Relaxed surfaces of ZrRuSi (P-62m)

Miller indices refer to the conventional cell with roughly a = 6.7 Å, c = 3.7 Å. A slab's termination, or an adsorbate's site, needn't be the most stable one. Unless it was free, the lattice is the bulk crystal's, which may come from another functional.

A (0001) slab (6 Ru, 6 Si and 6 Zr atoms), relaxed in r2SCAN with the first 9 atoms held:
18
Lattice="6.6814 0 0 -3.3407 5.7863 0 0 0 20.541" pbc="T T F"
Si 0 0 9.347
Zr 3.911 0 9.347
Zr 1.385 2.399 9.347
Zr -1.956 3.387 9.347
Ru 1.631 0 11.194
Ru -0.815 1.412 11.194
Si 3.341 1.929 11.194
Si 0 3.858 11.194
Ru 2.525 4.374 11.194
Si 3.341 1.929 7.336
Si 0 3.858 7.336
Ru 1.875 0 7.81
Ru -0.938 1.624 7.81
Ru 2.403 4.162 7.81
Zr 3.903 0 12.926
Zr 1.389 2.406 12.926
Zr -1.952 3.38 12.926
Si 0 0 13.009

A (0001) slab (6 Ru, 6 Si and 6 Zr atoms), relaxed in r2SCAN with the first 9 atoms held:
18
Lattice="6.6814 0 0 -3.3407 5.7863 0 0 0 20.541" pbc="T T F"
Si 3.341 1.929 6.086
Si 0 3.858 6.086
Ru 1.875 0 6.56
Ru -0.938 1.624 6.56
Ru 2.403 4.162 6.56
Si 0 0 8.097
Zr 3.911 0 8.097
Zr 1.385 2.399 8.097
Zr -1.956 3.387 8.097
Si 3.341 1.929 9.954
Si 0 3.858 9.954
Ru 1.648 0 10.073
Ru -0.824 1.427 10.073
Ru 2.517 4.359 10.073
Zr 3.887 0 11.72
Zr 1.397 2.42 11.72
Zr -1.944 3.367 11.72
Si 0 0 11.864

A (0001) slab (6 Ru, 6 Si and 6 Zr atoms), relaxed in r2SCAN with the first 9 atoms held:
18
Lattice="6.6814 0 0 -3.3407 5.7863 0 0 0 20.541" pbc="T T F"
Si 0 0 6.282
Zr 3.903 0 6.365
Zr 1.389 2.406 6.365
Zr -1.952 3.38 6.365
Ru 1.631 0 8.097
Ru -0.815 1.412 8.097
Si 3.341 1.929 8.097
Si 0 3.858 8.097
Ru 2.525 4.374 8.097
Zr 3.871 0 9.989
Zr 1.405 2.434 9.989
Zr -1.936 3.352 9.989
Si 0 0 10.054
Ru 1.891 0 11.561
Ru -0.945 1.638 11.561
Ru 2.395 4.149 11.561
Si 3.341 1.929 12.02
Si 0 3.858 12.02

A (0001) slab with H added as an adsorbate (1 H, 6 Ru, 6 Si and 6 Zr atoms), relaxed in r2SCAN with the first 9 atoms held:
19
Lattice="6.6814 0 0 -3.3407 5.7863 0 0 0 20.541" pbc="T T F"
Si 3.341 1.929 6.086
Si 0 3.858 6.086
Ru 1.875 0 6.56
Ru -0.938 1.624 6.56
Ru 2.403 4.162 6.56
Si 0 0 8.097
Zr 3.911 0 8.097
Zr 1.385 2.399 8.097
Zr -1.956 3.387 8.097
Si 0 3.858 9.928
Si 3.341 1.929 9.969
Ru -0.82 1.425 10.094
Ru 2.517 4.364 10.094
Ru -1.697 5.784 10.094
Zr 1.379 2.446 11.735
Zr -1.912 3.369 11.735
Zr 0.533 5.757 11.735
Si 0 0 11.884
H 0 3.858 12.791
